Relaxed structures: Fm-3m Al(100) on Fm-3m NdS(100)

2 cells of Al(100) on 1 of NdS(100), with [010] along [011]; the film is strained by +2.0% and +2.0% in the plane and −1.9% along its normal. The learned potential PET-MAD placed the film on the substrate, for up to three pairs of terminations. DFT then relaxed up to 6 Å on each side of the interface, with the rest of the substrate held and the rest of the film rigid, and the same atoms of each slab alone.

The interface (Al12Nd5S5), relaxed in r2SCAN+rVV10:
22
Lattice="4.0555 0 0 0 4.0555 0 0 0 38.4" pbc="T T F"
S 2.029 2.035 6.684
Nd 0 0.007 6.942
S 0 0.006 9.771
Nd 2.029 2.033 9.753
Nd 0 0 12.71
S 2.028 2.028 12.71
Nd 2.03 2.027 15.554
S 0.003 4.054 15.672
S 2.033 2.026 18.324
Nd 0.006 4.053 18.889
Al 0.008 2.025 21.546
Al 2.036 4.052 21.546
Al 2.037 2.024 23.527
Al 0.009 4.052 23.548
Al 0.009 2.024 25.523
Al 2.037 4.052 25.523
Al 2.037 2.024 27.625
Al 0.009 4.052 27.625
Al 0.011 2.024 29.606
Al 2.039 4.051 29.606
Al 2.039 2.023 31.605
Al 0.011 4.05 31.605

The strained slab of Fm-3m Al(100) alone (Al12), relaxed in r2SCAN+rVV10:
12
Lattice="4.0555 0 0 0 4.0555 0 0 0 23.04" pbc="T T F"
Al 2.044 0 6.426
Al 0.016 2.028 6.426
Al 0.016 0 8.425
Al 2.044 2.028 8.426
Al 2.044 0 10.411
Al 0.016 2.028 10.411
Al 0.016 0 12.513
Al 2.043 2.028 12.513
Al 2.045 0 14.494
Al 0.017 2.027 14.494
Al 2.045 2.026 16.493
Al 0.018 4.054 16.493
